Relaxed structures from a DFT study of these cases:
- a 2-atom Ag cluster on monolayer WS2
- a single Ag adatom on monolayer WS2
- a 3-atom Ag cluster on monolayer WS2
- a 4-atom Ag cluster on monolayer WS2
- a 5-atom Ag cluster on monolayer WS2
- a 6-atom Ag cluster on monolayer WS2

They can include metastable forms and reference structures, such as a clean host or a free molecule. Learned potentials proposed many of the starting structures, and made any amorphous part.

A slab (Ag3S32W16, net moment 1 μB), relaxed in r2SCAN+rVV10:
51
Lattice="12.6804 0 0 6.3402 10.9816 0 0 0 21.6" pbc="T T F"
S 1.587 0.916 2.007
S 4.759 0.917 2.008
S 7.919 0.914 2.007
S 11.093 0.919 2.004
S 3.168 3.653 1.997
S 6.339 3.657 2.001
S 9.513 3.654 2.003
S 12.684 3.656 1.992
S 4.759 6.404 1.995
S 7.922 6.406 1.996
S 11.091 6.406 1.99
S 14.272 6.403 1.99
S 6.339 9.156 2
S 9.51 9.155 1.998
S 12.677 9.166 1.982
S 15.85 9.156 1.994
W 11.107 8.243 3.549
W 14.249 8.245 3.541
W 3.173 0 3.568
W 9.507 0 3.565
W 12.678 0.003 3.567
W 4.754 2.749 3.567
W 7.923 2.746 3.566
W 11.104 2.748 3.566
W 14.264 2.751 3.571
W 3.18 5.481 3.557
W 6.341 5.49 3.562
W 9.503 5.49 3.557
W 12.682 5.484 3.55
W 4.754 8.234 3.559
W 7.924 8.235 3.561
W 12.679 10.978 3.573
S 1.586 0.913 5.131
S 4.754 0.918 5.134
S 7.928 0.917 5.131
S 11.093 0.914 5.132
S 3.166 3.667 5.138
S 6.341 3.664 5.131
S 9.51 3.663 5.126
S 12.693 3.673 5.141
S 4.757 6.407 5.123
S 7.923 6.406 5.124
S 11.089 6.406 5.117
S 14.275 6.397 5.119
S 6.337 9.15 5.124
S 9.518 9.145 5.123
S 12.679 9.132 5.138
S 15.841 9.145 5.115
Ag 13.214 5.085 7.325
Ag 12.532 7.818 7.356
Ag 12.647 6.379 9.538

A slab (Ag3S32W16, net moment 1 μB), relaxed in r2SCAN+rVV10:
51
Lattice="12.6804 0 0 6.3402 10.9816 0 0 0 21.6" pbc="T T F"
S 1.588 0.92 1.991
S 4.755 0.915 1.991
S 7.931 0.911 1.99
S 11.092 0.914 1.994
S 3.163 3.668 1.99
S 6.341 3.667 1.989
S 9.512 3.661 2.002
S 12.685 3.666 2.005
S 4.747 6.407 2.008
S 7.923 6.403 1.993
S 11.102 6.408 2.005
S 14.27 6.409 2.016
S 6.335 9.149 1.995
S 12.684 9.141 1.989
S 15.847 9.143 2.009
S 9.516 9.151 1.992
W 4.745 2.762 3.544
W 7.924 8.232 3.549
W 12.689 10.963 3.544
W 12.678 0.002 3.55
W 1.595 2.749 3.564
W 7.919 2.742 3.556
W 11.099 2.742 3.563
W 3.172 5.482 3.575
W 6.339 5.492 3.561
W 9.509 5.495 3.562
W 12.684 5.493 3.573
W 4.756 8.237 3.571
W 11.105 8.243 3.564
W 14.258 8.243 3.575
W 9.507 10.98 3.562
W 15.851 10.979 3.562
S 1.575 0.914 5.12
S 4.768 0.923 5.11
S 7.921 0.911 5.119
S 11.096 0.912 5.124
S 6.335 3.659 5.119
S 9.507 3.658 5.118
S 12.683 3.658 5.131
S 4.76 6.405 5.133
S 7.922 6.407 5.123
S 11.095 6.409 5.131
S 14.267 6.407 5.139
S 9.502 9.142 5.118
S 6.353 9.158 5.132
S 15.852 9.155 5.134
S 3.177 3.637 5.153
S 12.663 9.17 5.155
Ag 3.37 1.689 7.501
Ag 11.146 10.308 7.476
Ag 8.491 10.318 7.606

A slab (Ag3S32W16, net moment 1 μB), relaxed in r2SCAN+rVV10:
51
Lattice="12.6804 0 0 6.3402 10.9816 0 0 0 21.6" pbc="T T F"
S 1.586 0.912 1.997
S 4.757 0.911 2.005
S 7.922 0.919 1.988
S 11.097 0.923 1.989
S 3.173 3.658 2
S 6.343 3.661 2.007
S 9.502 3.662 2
S 12.681 3.665 1.996
S 4.758 6.403 1.996
S 7.928 6.408 2.007
S 11.093 6.406 2.001
S 14.263 6.403 1.996
S 6.352 9.143 1.981
S 9.508 9.147 2.006
S 15.847 9.148 1.988
S 12.675 9.157 2.003
W 9.504 0.007 3.547
W 4.769 8.244 3.546
W 6.337 10.963 3.543
W 6.35 0.006 3.567
W 4.757 2.744 3.567
W 7.928 2.737 3.57
W 14.264 2.747 3.56
W 11.093 2.757 3.558
W 3.169 5.49 3.561
W 6.342 5.494 3.568
W 9.514 5.491 3.568
W 12.68 5.492 3.563
W 7.923 8.236 3.572
W 11.095 8.233 3.567
W 14.26 8.23 3.556
W 9.509 10.979 3.566
S 1.573 0.91 5.117
S 4.753 0.915 5.132
S 7.942 0.914 5.144
S 11.091 0.927 5.12
S 3.169 3.659 5.126
S 6.339 3.662 5.132
S 9.513 3.655 5.135
S 12.682 3.662 5.123
S 4.754 6.417 5.123
S 7.927 6.404 5.134
S 11.098 6.404 5.133
S 14.265 6.404 5.123
S 12.683 9.15 5.128
S 15.846 9.146 5.117
S 6.325 9.155 5.135
S 9.512 9.153 5.133
Ag 9.39 0.431 7.319
Ag 17.878 9.598 7.378
Ag 16.667 10.393 9.551

A slab (Ag3S32W16, net moment 1 μB), relaxed in r2SCAN+rVV10:
51
Lattice="12.6804 0 0 6.3402 10.9816 0 0 0 21.6" pbc="T T F"
S 1.58 0.909 2.006
S 4.752 0.919 1.999
S 7.929 0.909 1.99
S 11.102 0.911 1.975
S 3.169 3.657 2.005
S 6.334 3.664 1.997
S 9.517 3.66 1.991
S 12.683 3.657 1.999
S 4.756 6.409 2.005
S 7.921 6.409 1.997
S 11.097 6.409 1.994
S 14.268 6.404 2.003
S 12.679 9.149 1.994
S 6.343 9.158 2.007
S 9.51 9.151 2.002
S 15.855 9.151 1.999
W 7.923 2.746 3.549
W 9.531 0.009 3.552
W 12.668 0.008 3.57
W 1.583 2.741 3.567
W 4.755 2.745 3.568
W 11.098 2.72 3.552
W 3.172 5.489 3.567
W 6.343 5.493 3.566
W 9.511 5.5 3.553
W 12.676 5.491 3.561
W 4.758 8.241 3.567
W 7.929 8.234 3.566
W 11.097 8.235 3.561
W 14.263 8.239 3.561
W 9.512 10.979 3.566
W 12.676 10.976 3.554
S 1.586 0.914 5.132
S 4.759 0.911 5.129
S 7.927 0.912 5.119
S 3.165 3.659 5.132
S 6.345 3.662 5.123
S 9.513 3.662 5.119
S 12.673 3.656 5.123
S 4.754 6.41 5.131
S 7.93 6.403 5.13
S 11.094 6.407 5.123
S 14.263 6.407 5.124
S 9.515 9.149 5.128
S 6.341 9.151 5.133
S 12.679 9.152 5.124
S 15.851 9.16 5.124
S 11.07 0.928 5.156
Ag 9.755 1.661 7.317
Ag 7.386 3.154 7.378
Ag 8.597 2.414 9.563

A slab (Ag3S32W16, net moment 0.9 μB), relaxed in PBEsol:
51
Lattice="12.5852 0 0 6.2926 10.8991 0 0 0 21.4378" pbc="T T F"
S 1.575 0.912 1.964
S 4.718 0.907 1.958
S 7.873 0.904 1.953
S 11.01 0.907 1.962
S 3.136 3.64 1.961
S 6.294 3.641 1.952
S 9.445 3.636 1.966
S 12.593 3.64 1.974
S 4.706 6.358 1.981
S 7.863 6.355 1.959
S 11.023 6.362 1.973
S 14.166 6.363 1.992
S 6.284 9.079 1.964
S 9.444 9.082 1.965
S 12.587 9.071 1.961
S 15.725 9.071 1.983
W 3.144 -0.001 3.537
W 1.582 2.725 3.54
W 4.715 2.738 3.513
W 7.861 2.722 3.521
W 11.018 2.722 3.532
W 6.292 5.45 3.531
W 9.439 5.456 3.531
W 12.589 5.452 3.548
W 4.72 8.175 3.548
W 7.86 8.172 3.522
W 11.018 8.182 3.54
W 6.29 10.897 3.525
W 12.594 10.888 3.514
W 15.732 10.898 3.533
W 3.147 5.438 3.555
W 14.148 8.181 3.556
S 1.565 0.902 5.106
S 4.737 0.919 5.084
S 7.861 0.909 5.092
S 11.012 0.907 5.099
S 3.158 3.596 5.133
S 6.292 3.63 5.09
S 9.435 3.631 5.089
S 12.586 3.629 5.108
S 4.727 6.354 5.111
S 7.864 6.358 5.097
S 11.008 6.36 5.107
S 14.16 6.359 5.12
S 6.307 9.09 5.111
S 9.425 9.076 5.103
S 12.558 9.113 5.136
S 15.732 9.09 5.112
Ag 3.361 1.689 7.404
Ag 11.084 10.236 7.389
Ag 8.443 10.247 7.54

A slab (Ag3S32W16, net moment 0.9 μB), relaxed in rev-vdW-DF2:
51
Lattice="12.6932 0 0 6.3466 10.9926 0 0 0 21.6218" pbc="T T F"
S 1.588 0.919 1.985
S 4.76 0.916 1.98
S 7.94 0.913 1.98
S 11.104 0.915 1.987
S 3.166 3.671 1.982
S 6.348 3.671 1.98
S 9.523 3.666 1.993
S 12.698 3.669 1.996
S 4.752 6.412 1.999
S 7.931 6.41 1.986
S 11.113 6.414 1.996
S 14.285 6.415 2.006
S 6.342 9.159 1.986
S 9.524 9.16 1.985
S 12.696 9.151 1.981
S 15.862 9.153 1.999
W 4.754 2.761 3.547
W 12.701 10.98 3.548
W 3.171 -0.001 3.565
W 7.928 2.745 3.558
W 11.111 2.745 3.567
W 1.595 2.75 3.568
W 3.174 5.489 3.578
W 6.346 5.497 3.565
W 9.519 5.501 3.567
W 12.697 5.498 3.576
W 4.761 8.245 3.573
W 7.929 8.242 3.555
W 14.273 8.249 3.578
W 11.114 8.251 3.568
W 15.866 10.991 3.566
W 19.037 10.991 3.557
S 1.579 0.914 5.139
S 4.773 0.924 5.121
S 7.928 0.914 5.136
S 11.107 0.913 5.141
S 6.343 3.661 5.135
S 9.516 3.662 5.135
S 12.696 3.661 5.148
S 4.764 6.411 5.148
S 7.931 6.414 5.141
S 11.105 6.416 5.148
S 6.355 9.164 5.147
S 9.511 9.154 5.137
S 15.868 9.164 5.149
S 3.181 3.641 5.164
S 14.281 6.413 5.155
S 12.677 9.18 5.166
Ag 3.435 1.735 7.572
Ag 11.249 10.33 7.558
Ag 8.572 10.345 7.765

A slab (Ag3S32W16, net moment 0.9 μB), relaxed in PBEsol:
51
Lattice="12.5852 0 0 6.2926 10.8991 0 0 0 21.4378" pbc="T T F"
S 11.016 0.906 1.947
S 1.567 0.902 1.978
S 4.714 0.912 1.969
S 7.871 0.901 1.956
S 3.146 3.629 1.975
S 6.285 3.638 1.967
S 9.447 3.632 1.958
S 12.589 3.628 1.966
S 4.723 6.36 1.974
S 7.859 6.36 1.966
S 11.013 6.36 1.962
S 14.162 6.355 1.97
S 6.297 9.091 1.978
S 9.437 9.083 1.971
S 12.584 9.081 1.962
S 15.738 9.081 1.965
W 9.456 0.008 3.525
W 12.569 0.009 3.545
W 1.571 2.72 3.541
W 4.72 2.724 3.544
W 7.867 2.724 3.519
W 11.014 2.706 3.526
W 3.149 5.448 3.54
W 12.582 5.449 3.532
W 6.295 5.451 3.543
W 9.439 5.454 3.526
W 4.722 8.179 3.541
W 7.869 8.173 3.541
W 11.014 8.173 3.532
W 14.157 8.178 3.532
W 9.441 10.896 3.541
W 12.583 10.896 3.527
S 1.572 0.906 5.11
S 4.725 0.903 5.107
S 7.875 0.91 5.099
S 10.975 0.928 5.134
S 3.141 3.632 5.11
S 6.303 3.63 5.103
S 9.439 3.627 5.099
S 12.577 3.631 5.101
S 4.718 6.363 5.109
S 7.872 6.354 5.109
S 11.011 6.358 5.098
S 14.155 6.36 5.099
S 6.295 9.084 5.11
S 9.445 9.078 5.104
S 12.585 9.083 5.099
S 15.73 9.091 5.101
Ag 9.649 1.671 7.247
Ag 7.285 3.146 7.32
Ag 8.499 2.416 9.493

A slab (Ag3S32W16, net moment 0.8 μB), relaxed in rev-vdW-DF2:
51
Lattice="12.6932 0 0 6.3466 10.9926 0 0 0 21.6218" pbc="T T F"
S 1.583 0.911 1.999
S 4.756 0.918 1.99
S 7.937 0.908 1.978
S 11.111 0.913 1.97
S 3.171 3.661 1.996
S 6.34 3.67 1.988
S 9.528 3.665 1.979
S 12.698 3.661 1.99
S 4.762 6.415 1.997
S 7.928 6.415 1.988
S 11.108 6.415 1.985
S 14.283 6.411 1.994
S 6.349 9.166 1.998
S 9.52 9.161 1.994
S 12.691 9.159 1.985
S 15.871 9.159 1.99
W 7.934 2.747 3.549
W 9.536 0.007 3.557
W 12.681 0.007 3.572
W 1.584 2.744 3.572
W 4.759 2.746 3.57
W 11.109 2.73 3.556
W 3.176 5.495 3.571
W 6.349 5.499 3.572
W 9.52 5.503 3.557
W 12.689 5.495 3.565
W 4.763 8.249 3.572
W 7.936 8.243 3.57
W 11.108 8.243 3.564
W 14.278 8.248 3.565
W 9.522 10.991 3.571
W 12.689 10.989 3.557
S 1.585 0.914 5.149
S 4.764 0.913 5.146
S 7.938 0.916 5.133
S 3.171 3.663 5.149
S 6.354 3.661 5.135
S 9.522 3.661 5.132
S 12.685 3.661 5.141
S 4.758 6.416 5.149
S 7.939 6.411 5.148
S 11.105 6.413 5.14
S 14.277 6.414 5.14
S 6.348 9.162 5.149
S 9.525 9.157 5.144
S 12.692 9.162 5.14
S 15.865 9.168 5.142
S 11.08 0.931 5.168
Ag 9.709 1.705 7.377
Ag 7.256 3.222 7.47
Ag 8.527 2.475 9.646

A slab (Ag4S32W16), relaxed in r2SCAN+rVV10:
52
Lattice="12.6804 0 0 6.3402 10.9816 0 0 0 21.6" pbc="T T F"
S 1.588 0.918 1.99
S 4.754 0.914 1.998
S 7.926 0.914 2
S 11.091 0.918 1.992
S 3.173 3.661 1.995
S 6.342 3.668 1.993
S 9.508 3.66 1.995
S 12.68 3.664 1.995
S 4.763 6.405 2.018
S 7.918 6.404 2.015
S 11.096 6.407 2
S 14.264 6.407 2
S 9.505 9.148 2
S 12.681 9.149 2.003
S 15.856 9.147 2.004
S 6.338 9.154 1.978
W 0 0.002 3.545
W 3.166 0 3.56
W 6.34 0 3.563
W 9.514 0 3.562
W 4.759 2.746 3.556
W 7.923 2.747 3.559
W 11.096 2.747 3.557
W 14.264 2.747 3.556
W 6.342 5.473 3.588
W 9.519 5.485 3.561
W 12.68 5.491 3.563
W 15.841 5.485 3.561
W 11.094 8.234 3.565
W 14.267 8.234 3.567
W 4.772 8.25 3.565
W 7.907 8.25 3.559
S 1.581 0.917 5.119
S 4.752 0.913 5.125
S 7.927 0.914 5.127
S 11.101 0.917 5.121
S 6.342 3.639 5.125
S 3.167 3.657 5.127
S 9.513 3.659 5.13
S 12.681 3.659 5.123
S 4.734 6.402 5.14
S 7.947 6.407 5.137
S 11.098 6.405 5.129
S 14.262 6.404 5.129
S 6.341 9.173 5.119
S 9.502 9.152 5.126
S 12.679 9.153 5.127
S 15.858 9.153 5.131
Ag 5.077 6.362 7.737
Ag 6.538 4.074 7.773
Ag 7.696 6.509 7.769
Ag 6.248 8.799 7.786

A slab (Ag4S32W16), relaxed in r2SCAN+rVV10:
52
Lattice="12.6804 0 0 6.3402 10.9816 0 0 0 21.6" pbc="T T F"
S 1.587 0.912 2.005
S 4.758 0.912 2.008
S 7.918 0.925 1.977
S 11.096 0.916 1.991
S 3.172 3.657 2.002
S 6.336 3.665 1.999
S 9.51 3.665 1.994
S 12.68 3.658 1.995
S 4.754 6.404 1.996
S 7.923 6.408 2.002
S 11.094 6.409 1.999
S 14.27 6.402 1.983
S 15.854 9.149 1.99
S 6.344 9.151 2.002
S 9.51 9.151 2.008
S 12.678 9.154 2.016
W 9.495 0.012 3.541
W 6.359 0.015 3.566
W 4.758 2.746 3.567
W 7.926 2.747 3.553
W 11.092 2.744 3.558
W 14.264 2.746 3.564
W 6.338 5.495 3.563
W 9.509 5.492 3.562
W 12.685 5.489 3.552
W 15.849 5.493 3.561
W 4.759 8.229 3.56
W 7.924 8.236 3.569
W 11.086 8.23 3.572
W 14.276 8.22 3.558
W 9.51 10.979 3.572
W 19.016 10.979 3.563
S 1.579 0.917 5.128
S 4.762 0.917 5.131
S 7.94 0.929 5.12
S 11.079 0.912 5.121
S 3.17 3.661 5.13
S 6.343 3.662 5.127
S 9.51 3.66 5.123
S 12.677 3.659 5.123
S 4.743 6.413 5.14
S 7.925 6.405 5.131
S 11.097 6.398 5.129
S 14.272 6.399 5.121
S 12.685 9.143 5.134
S 6.337 9.152 5.13
S 9.505 9.15 5.136
S 15.859 9.151 5.122
Ag 13.728 9.004 7.4
Ag 15.662 7.069 7.511
Ag 8.487 0.508 7.652
Ag 15.789 9.354 8.966

A slab (Ag4S32W16), relaxed in r2SCAN+rVV10:
52
Lattice="12.6804 0 0 6.3402 10.9816 0 0 0 21.6" pbc="T T F"
S 1.582 0.916 1.998
S 4.752 0.919 1.983
S 7.924 0.919 1.989
S 11.097 0.916 1.992
S 3.167 3.664 2
S 6.337 3.658 1.993
S 9.512 3.664 2.002
S 12.677 3.664 2.006
S 4.759 6.402 1.997
S 7.926 6.403 2.003
S 11.094 6.406 2.01
S 14.264 6.41 2.008
S 9.512 9.148 2.004
S 12.681 9.148 2.018
S 15.855 9.142 1.975
S 6.345 9.15 1.996
W 15.854 10.963 3.539
W 3.171 0.005 3.554
W 6.33 0.017 3.558
W 1.584 2.744 3.564
W 4.755 2.742 3.559
W 11.09 2.742 3.564
W 7.922 2.752 3.558
W 3.173 5.493 3.565
W 6.343 5.487 3.561
W 9.51 5.49 3.57
W 12.678 5.492 3.572
W 4.757 8.236 3.552
W 7.926 8.233 3.564
W 11.086 8.231 3.575
W 14.288 8.246 3.564
W 19.017 10.98 3.56
S 1.582 0.913 5.124
S 4.753 0.926 5.122
S 7.93 0.922 5.12
S 11.083 0.901 5.124
S 6.339 3.647 5.136
S 3.171 3.66 5.128
S 9.508 3.656 5.13
S 12.678 3.655 5.128
S 4.76 6.409 5.125
S 7.923 6.404 5.13
S 11.093 6.401 5.137
S 14.272 6.411 5.129
S 6.338 9.152 5.124
S 9.503 9.156 5.13
S 12.68 9.16 5.135
S 15.871 9.158 5.119
Ag 13.163 10.083 7.407
Ag 5.935 1.694 7.505
Ag 15.882 9.98 7.634
Ag 8.059 0.823 8.936

A slab (Ag4S32W16), relaxed in PBEsol:
52
Lattice="12.5852 0 0 6.2926 10.8991 0 0 0 21.4378" pbc="T T F"
S 1.575 0.909 1.956
S 4.718 0.909 1.965
S 7.867 0.909 1.967
S 11.009 0.91 1.957
S 3.152 3.635 1.963
S 6.294 3.645 1.969
S 9.433 3.635 1.963
S 12.584 3.637 1.958
S 4.732 6.356 1.995
S 7.854 6.355 1.992
S 11.01 6.358 1.966
S 14.16 6.359 1.966
S 6.291 9.08 1.954
S 9.431 9.077 1.97
S 12.586 9.081 1.969
S 15.74 9.076 1.972
W 3.142 0 3.53
W 6.293 0 3.533
W 9.443 0 3.532
W 12.585 0.002 3.517
W 4.723 2.725 3.531
W 7.863 2.725 3.534
W 11.013 2.727 3.525
W 14.157 2.726 3.524
W 9.448 5.443 3.536
W 12.585 5.45 3.531
W 15.722 5.444 3.536
W 4.735 8.188 3.544
W 7.85 8.188 3.54
W 11.011 8.172 3.535
W 14.159 8.172 3.537
W 6.294 5.433 3.573
S 1.569 0.912 5.093
S 4.716 0.905 5.1
S 7.868 0.904 5.101
S 11.017 0.912 5.094
S 3.14 3.627 5.103
S 6.294 3.606 5.111
S 9.445 3.629 5.105
S 12.585 3.631 5.095
S 4.693 6.355 5.126
S 7.894 6.359 5.124
S 11.018 6.357 5.103
S 14.152 6.356 5.103
S 6.293 9.109 5.104
S 9.435 9.086 5.104
S 12.585 9.084 5.101
S 15.735 9.086 5.107
Ag 6.433 4.05 7.702
Ag 5.037 6.353 7.655
Ag 7.645 6.444 7.697
Ag 6.262 8.748 7.724

A slab (Ag4S32W16), relaxed in rev-vdW-DF2:
52
Lattice="12.6932 0 0 6.3466 10.9926 0 0 0 21.6218" pbc="T T F"
S 1.588 0.919 1.987
S 4.758 0.914 1.991
S 7.935 0.913 1.991
S 11.106 0.919 1.988
S 3.173 3.664 1.991
S 6.348 3.66 1.978
S 9.519 3.663 1.987
S 12.691 3.666 1.991
S 4.758 6.413 2.007
S 7.934 6.411 1.985
S 11.106 6.412 1.993
S 14.279 6.412 1.996
S 6.345 9.169 1.971
S 9.521 9.162 1.987
S 12.694 9.157 1.996
S 15.869 9.158 1.994
W 0.002 0.002 3.558
W 3.169 -0.001 3.566
W 6.346 -0.001 3.568
W 9.523 0.001 3.568
W 4.763 2.747 3.561
W 7.931 2.748 3.563
W 14.278 2.75 3.565
W 11.106 2.75 3.565
W 6.356 5.481 3.565
W 9.521 5.492 3.565
W 12.691 5.496 3.57
W 15.854 5.488 3.572
W 11.104 8.243 3.568
W 14.28 8.242 3.573
W 4.776 8.261 3.564
W 7.922 8.255 3.551
S 1.585 0.917 5.141
S 4.758 0.914 5.142
S 7.934 0.915 5.143
S 11.11 0.918 5.142
S 3.172 3.657 5.147
S 6.358 3.657 5.139
S 9.514 3.666 5.148
S 12.692 3.664 5.144
S 4.76 6.411 5.139
S 7.939 6.413 5.142
S 11.104 6.412 5.145
S 14.273 6.411 5.149
S 6.361 9.174 5.139
S 9.507 9.157 5.142
S 12.69 9.161 5.145
S 15.874 9.162 5.144
Ag 5.69 6.435 7.428
Ag 7.334 4.244 7.665
Ag 6.992 8.82 7.776
Ag 7.717 6.545 9.105

A slab (Ag4S32W16), relaxed in PBEsol:
52
Lattice="12.5852 0 0 6.2926 10.8991 0 0 0 21.4378" pbc="T T F"
S 15.735 9.072 1.949
S 1.571 0.908 1.965
S 4.717 0.912 1.955
S 7.864 0.912 1.962
S 11.013 0.908 1.96
S 3.144 3.637 1.967
S 6.29 3.631 1.963
S 9.44 3.636 1.969
S 12.582 3.636 1.972
S 4.723 6.354 1.966
S 7.867 6.355 1.97
S 11.012 6.36 1.977
S 14.157 6.364 1.976
S 6.296 9.081 1.964
S 9.442 9.081 1.971
S 12.586 9.079 1.99
W 3.147 0.005 3.528
W 6.284 0.017 3.535
W 1.572 2.724 3.534
W 4.719 2.723 3.532
W 7.862 2.73 3.533
W 11.008 2.721 3.535
W 6.294 5.444 3.535
W 9.438 5.449 3.54
W 3.149 5.452 3.537
W 12.583 5.451 3.543
W 4.722 8.175 3.527
W 7.866 8.172 3.535
W 11.002 8.17 3.549
W 14.18 8.183 3.541
W 15.735 10.883 3.516
W 18.874 10.897 3.532
S 1.569 0.907 5.099
S 4.72 0.923 5.103
S 7.87 0.916 5.103
S 11 0.895 5.101
S 3.146 3.633 5.103
S 6.291 3.618 5.117
S 9.438 3.63 5.105
S 12.584 3.627 5.103
S 4.724 6.359 5.102
S 7.864 6.356 5.106
S 11.009 6.351 5.112
S 14.164 6.36 5.105
S 6.292 9.082 5.1
S 9.431 9.087 5.106
S 12.584 9.091 5.113
S 15.754 9.093 5.104
Ag 13.062 9.988 7.326
Ag 5.894 1.656 7.435
Ag 15.757 9.901 7.573
Ag 7.96 0.758 8.923

A slab (Ag4S32W16), relaxed in rev-vdW-DF2:
52
Lattice="12.6932 0 0 6.3466 10.9926 0 0 0 21.6218" pbc="T T F"
S 1.584 0.916 1.989
S 4.758 0.921 1.977
S 7.932 0.919 1.984
S 11.106 0.916 1.985
S 3.171 3.667 1.991
S 6.345 3.662 1.985
S 9.52 3.666 1.994
S 12.691 3.666 1.996
S 4.762 6.409 1.987
S 7.936 6.41 1.992
S 11.105 6.413 1.999
S 14.278 6.415 1.996
S 6.35 9.16 1.986
S 9.522 9.159 1.993
S 12.693 9.159 2.009
S 15.872 9.153 1.969
W 15.868 10.977 3.55
W 3.175 0.005 3.559
W 6.338 0.017 3.565
W 1.586 2.747 3.567
W 4.759 2.747 3.563
W 11.102 2.745 3.567
W 7.931 2.752 3.566
W 3.176 5.498 3.567
W 6.349 5.493 3.563
W 9.519 5.495 3.572
W 12.691 5.497 3.574
W 4.762 8.244 3.557
W 7.934 8.242 3.565
W 11.096 8.239 3.577
W 14.302 8.251 3.566
W 19.036 10.991 3.563
S 1.584 0.914 5.141
S 4.758 0.929 5.139
S 7.937 0.922 5.141
S 11.096 0.905 5.14
S 3.173 3.665 5.144
S 9.519 3.661 5.147
S 12.692 3.66 5.144
S 4.764 6.413 5.14
S 7.931 6.411 5.145
S 14.285 6.416 5.144
S 6.346 9.16 5.139
S 9.513 9.165 5.146
S 12.693 9.166 5.145
S 15.886 9.165 5.137
S 6.345 3.657 5.15
S 11.104 6.407 5.151
Ag 13.176 9.975 7.45
Ag 5.833 1.538 7.671
Ag 15.898 9.798 7.794
Ag 8.043 0.691 9.041

A slab (Ag5S32W16, net moment 1 μB), relaxed in r2SCAN+rVV10:
53
Lattice="12.6804 0 0 6.3402 10.9816 0 0 0 21.6" pbc="T T F"
S 1.585 0.915 1.989
S 4.764 0.917 2.001
S 7.926 0.916 2.005
S 11.09 0.916 1.997
S 3.176 3.662 2.007
S 6.343 3.656 2.005
S 9.509 3.654 1.997
S 12.681 3.662 2.004
S 4.752 6.404 2.007
S 7.918 6.404 1.995
S 11.096 6.406 1.989
S 14.269 6.409 2.007
S 6.335 9.147 1.995
S 9.514 9.153 1.989
S 12.686 9.158 2.001
S 15.849 9.155 2.004
W 6.342 0.001 3.57
W 9.511 0.002 3.568
W 12.676 -0.001 3.551
W 1.591 2.74 3.56
W 4.759 2.742 3.567
W 7.928 2.745 3.568
W 11.089 2.741 3.563
W 6.339 5.486 3.565
W 9.507 5.487 3.55
W 12.678 5.499 3.561
W 15.844 5.487 3.571
W 7.926 8.237 3.554
W 11.094 8.238 3.552
W 14.265 8.242 3.566
W 17.431 8.238 3.565
W 9.511 10.98 3.552
S 1.581 0.903 5.107
S 4.752 0.909 5.128
S 7.93 0.917 5.132
S 11.107 0.917 5.133
S 3.171 3.655 5.133
S 6.346 3.662 5.131
S 9.518 3.669 5.132
S 12.677 3.658 5.131
S 4.758 6.407 5.131
S 7.929 6.409 5.122
S 11.082 6.409 5.107
S 14.261 6.411 5.132
S 6.345 9.153 5.122
S 9.507 9.15 5.12
S 12.674 9.151 5.128
S 15.854 9.155 5.13
Ag 13.403 1.314 7.628
Ag 2.372 3.432 7.575
Ag 11.018 5.493 7.638
Ag 13.68 5.832 7.574
Ag 12.598 3.622 8.704

A slab (Ag5S32W16, net moment 1 μB), relaxed in r2SCAN+rVV10:
53
Lattice="12.6804 0 0 6.3402 10.9816 0 0 0 21.6" pbc="T T F"
S 1.582 0.913 2.004
S 4.755 0.912 1.984
S 7.931 0.921 1.996
S 11.098 0.916 2.004
S 3.167 3.659 1.996
S 6.344 3.665 2
S 9.509 3.661 2.007
S 12.677 3.659 2.004
S 4.761 6.406 2
S 7.923 6.404 2.012
S 11.094 6.403 2.005
S 14.262 6.407 1.985
S 6.341 9.151 2.007
S 9.508 9.15 2.004
S 12.679 9.151 1.989
S 15.858 9.154 1.995
W 6.342 -0.001 3.547
W 14.265 8.24 3.547
W 3.175 0.006 3.557
W 9.509 -0.001 3.561
W 4.76 2.736 3.551
W 7.921 2.744 3.566
W 11.091 2.743 3.568
W 14.259 2.741 3.565
W 6.335 5.487 3.571
W 9.509 5.488 3.571
W 12.688 5.492 3.559
W 15.845 5.5 3.551
W 7.922 8.236 3.571
W 11.099 8.238 3.563
W 17.433 8.234 3.565
W 6.338 10.979 3.568
S 1.589 0.915 5.13
S 4.774 0.917 5.113
S 7.922 0.911 5.123
S 11.091 0.912 5.132
S 6.331 3.649 5.134
S 3.178 3.665 5.123
S 9.505 3.659 5.133
S 12.681 3.66 5.13
S 4.742 6.404 5.132
S 7.924 6.405 5.133
S 11.101 6.408 5.127
S 14.276 6.424 5.112
S 6.337 9.147 5.132
S 9.515 9.155 5.126
S 12.685 9.154 5.12
S 15.846 9.15 5.122
Ag 2.354 1.557 7.521
Ag 13.56 3.896 7.555
Ag 5.002 1.925 7.701
Ag 15.082 6.1 7.66
Ag 3.36 3.811 8.642

A slab (Ag5S32W16, net moment 1 μB), relaxed in r2SCAN+rVV10:
53
Lattice="12.6804 0 0 6.3402 10.9816 0 0 0 21.6" pbc="T T F"
S 1.598 0.92 2
S 4.756 0.912 2.014
S 7.918 0.919 2.001
S 11.095 0.911 1.985
S 3.168 3.656 2.017
S 6.339 3.656 2.01
S 9.5 3.664 1.971
S 12.692 3.67 1.993
S 4.753 6.401 2.004
S 7.928 6.41 1.997
S 11.101 6.408 2
S 14.264 6.408 2.008
S 6.34 9.143 1.973
S 15.849 9.145 1.993
S 9.512 9.159 2.005
S 12.683 9.155 2.011
W 11.085 2.765 3.53
W 6.35 10.962 3.538
W 6.34 0.002 3.574
W 4.755 2.739 3.576
W 7.94 2.749 3.562
W 14.249 2.739 3.568
W 6.343 5.493 3.564
W 9.511 5.482 3.551
W 12.678 5.492 3.567
W 15.846 5.493 3.571
W 4.761 8.243 3.553
W 7.916 8.241 3.555
W 11.092 8.235 3.564
W 14.269 8.235 3.568
W 9.51 10.979 3.574
W 15.843 10.973 3.55
S 1.567 0.903 5.135
S 4.757 0.914 5.139
S 7.947 0.919 5.138
S 11.096 0.914 5.11
S 3.164 3.659 5.131
S 6.349 3.664 5.129
S 9.528 3.661 5.118
S 12.653 3.659 5.132
S 4.76 6.413 5.125
S 7.929 6.407 5.121
S 11.089 6.405 5.125
S 14.265 6.407 5.133
S 9.507 9.143 5.128
S 12.68 9.148 5.131
S 6.332 9.159 5.12
S 15.868 9.161 5.134
Ag 9.176 1.287 7.443
Ag 17.358 9.993 7.404
Ag 0.476 0.738 7.487
Ag 11.324 2.984 7.459
Ag 11.146 0.979 9.245
